Relaxed structures from a DFT study of F on Te's site in free-standing monolayer 2H-WTe2

They can include metastable forms and reference structures, such as a clean host or a free molecule. Learned potentials proposed many of the starting structures, and made any amorphous part.

A slab (FTe71W36, charge -1), relaxed in rev-vdW-DF2:
108
Lattice="21.2486 0 0 -10.6243 18.4018 0 0 0 20" pbc="T T F"
Te 0 2.045 7.915
Te 7.075 2.05 8.412
Te 14.174 2.05 8.411
Te 3.496 2.102 8.415
Te 10.624 2.051 8.417
Te 17.753 2.102 8.415
Te -1.798 5.044 8.413
Te 1.798 5.044 8.414
Te 5.33 5.122 8.384
Te 8.855 5.112 8.447
Te 12.393 5.112 8.447
Te 15.919 5.122 8.384
Te -3.542 8.169 8.412
Te 0 8.161 8.366
Te 3.542 8.169 8.412
Te 7.084 8.18 8.447
Te 10.624 8.179 8.428
Te 14.164 8.18 8.447
Te -5.318 11.243 8.417
Te -1.773 11.236 8.426
Te 1.773 11.236 8.426
Te 5.318 11.242 8.418
Te 8.853 11.244 8.448
Te 12.395 11.245 8.448
Te -7.092 14.317 8.413
Te -3.551 14.315 8.426
Te 0 14.312 8.4
Te 3.551 14.315 8.426
Te 7.092 14.317 8.413
Te 10.624 14.292 8.385
Te -8.926 17.39 8.416
Te -5.328 17.388 8.366
Te -1.777 17.386 8.426
Te 1.778 17.386 8.426
Te 5.328 17.388 8.366
Te 8.927 17.39 8.417
W 0.001 0.378 10.089
W -1.445 2.881 10.087
W 1.446 2.88 10.086
W 3.528 0.008 10.166
W 7.039 -0.001 10.219
W 10.624 0.016 10.233
W 14.21 -0.001 10.218
W 17.721 0.009 10.166
W 8.851 3.047 10.242
W 12.398 3.047 10.242
W 5.323 3.118 10.216
W 15.925 3.118 10.215
W 0 6.117 10.164
W 3.591 6.118 10.216
W 7.06 6.12 10.246
W 14.189 6.121 10.246
W 17.657 6.118 10.215
W -5.293 9.209 10.242
W -1.748 9.163 10.218
W 1.748 9.163 10.218
W 5.293 9.208 10.243
W -7.066 12.28 10.243
W -3.556 12.259 10.233
W 0 12.28 10.226
W 3.556 12.26 10.233
W 7.067 12.281 10.243
W 10.624 12.295 10.247
W -1.76 15.329 10.226
W 1.76 15.329 10.227
W 8.893 15.298 10.217
W 12.356 15.298 10.217
W -5.333 15.374 10.219
W 5.333 15.374 10.219
W 10.624 6.149 10.255
W 8.867 9.193 10.256
W 12.382 9.193 10.256
F 0 2.044 11.715
Te 3.394 2.077 11.932
Te 17.854 2.077 11.932
Te -1.724 4.969 11.932
Te 1.724 4.968 11.932
Te -8.954 17.49 11.932
Te 8.955 17.491 11.932
Te 7.044 2.038 12.042
Te 14.204 2.039 12.042
Te -3.517 8.148 12.041
Te 0 8.107 12.033
Te 3.516 8.148 12.042
Te -1.766 11.224 12.026
Te 1.766 11.224 12.027
Te -7.096 14.349 12.043
Te -3.557 14.327 12.026
Te 3.557 14.327 12.027
Te 7.097 14.349 12.043
Te -5.373 17.415 12.034
Te -1.791 17.386 12.027
Te 1.791 17.386 12.026
Te 5.373 17.415 12.034
Te 10.624 2.041 12.062
Te 5.298 5.103 12.074
Te 8.845 5.102 12.052
Te 12.403 5.102 12.052
Te 15.95 5.104 12.074
Te 7.07 8.176 12.053
Te 10.624 8.178 12.085
Te 14.178 8.176 12.052
Te -5.309 11.247 12.063
Te 5.308 11.247 12.063
Te 8.849 11.257 12.053
Te 12.4 11.257 12.053
Te 0 14.312 12.053
Te 10.624 14.328 12.076

A slab (FTe71W36, charge -2, net moment 1 μB), relaxed in rev-vdW-DF2:
108
Lattice="21.2486 0 0 -10.6243 18.4018 0 0 0 20" pbc="T T F"
Te -0.047 2.071 7.946
Te 17.676 2.058 8.254
Te -1.798 5.133 8.253
Te 15.918 5.122 8.325
Te 0.015 8.171 8.332
Te 5.327 17.37 8.332
Te 7.076 2.043 8.364
Te 10.617 2.049 8.379
Te 14.155 2.04 8.359
Te 3.489 2.109 8.447
Te 5.32 5.125 8.372
Te 8.845 5.113 8.42
Te 12.385 5.114 8.387
Te -3.542 8.19 8.36
Te 3.54 8.165 8.379
Te 7.073 8.186 8.425
Te 10.615 8.184 8.392
Te 14.159 8.186 8.387
Te -5.319 11.25 8.379
Te -1.769 11.248 8.374
Te 1.775 11.237 8.402
Te 5.314 11.244 8.397
Te 8.842 11.25 8.424
Te 12.39 11.252 8.42
Te -7.084 14.319 8.364
Te -3.554 14.321 8.397
Te 0 14.312 8.366
Te 3.551 14.313 8.402
Te 7.094 14.32 8.379
Te 10.616 14.298 8.372
Te -8.935 17.392 8.447
Te -5.342 17.397 8.358
Te -1.784 17.386 8.397
Te 1.77 17.377 8.374
Te 1.799 5.001 8.454
Te 8.964 17.41 8.453
W -1.671 3.011 9.931
W 17.692 0.053 10.117
W 0.056 0.453 10.143
W 1.405 2.792 10.143
W 15.955 3.084 10.131
W -0.055 6.121 10.117
W 17.702 6.109 10.131
W 3.538 0.002 10.182
W 7.044 0.01 10.194
W 10.633 0.01 10.192
W 8.842 3.034 10.206
W 5.381 3.118 10.198
W 12.398 3.059 10.189
W 7.055 6.128 10.221
W 10.633 6.149 10.212
W 14.179 6.127 10.182
W 3.603 6.153 10.212
W -5.304 9.202 10.189
W -1.746 9.185 10.168
W 1.761 9.162 10.193
W 5.276 9.212 10.221
W 8.863 9.196 10.226
W 12.387 9.185 10.212
W -7.06 12.295 10.206
W -3.546 12.255 10.192
W -0.009 12.281 10.192
W 3.552 12.262 10.208
W 7.055 12.294 10.221
W 10.615 12.295 10.221
W 12.385 15.249 10.198
W -1.757 15.327 10.193
W 1.755 15.336 10.192
W 8.869 15.272 10.211
W -5.341 15.363 10.194
W 5.341 15.363 10.192
W 3.568 18.389 10.168
F 0.455 1.781 11.835
Te 3.47 2.091 11.929
Te 17.851 2.087 11.884
Te -1.736 4.966 11.885
Te 1.705 4.97 11.892
Te -8.929 17.417 11.929
Te 8.944 17.507 11.892
Te 7.07 2.033 12.036
Te 10.636 2.043 12.013
Te 14.218 2.044 11.97
Te 8.853 5.101 12.009
Te 12.414 5.103 12.004
Te 15.964 5.096 11.973
Te -3.515 8.134 11.97
Te -0.011 8.109 11.985
Te 3.512 8.163 12.041
Te 7.067 8.183 12.023
Te 10.628 8.176 12.043
Te 14.183 8.167 12.004
Te -5.305 11.237 12.014
Te -1.769 11.223 11.994
Te 1.758 11.227 11.995
Te 5.302 11.251 12.039
Te 8.842 11.257 12.024
Te 12.404 11.251 12.008
Te -7.079 14.33 12.036
Te -3.552 14.319 11.989
Te 0.001 14.312 12.019
Te 3.551 14.333 11.995
Te 7.082 14.346 12.041
Te -5.353 17.403 12.02
Te -1.781 17.386 11.989
Te 1.792 17.389 11.993
Te 5.367 17.424 11.984
Te 5.306 5.109 12.054
Te 10.624 14.319 12.054
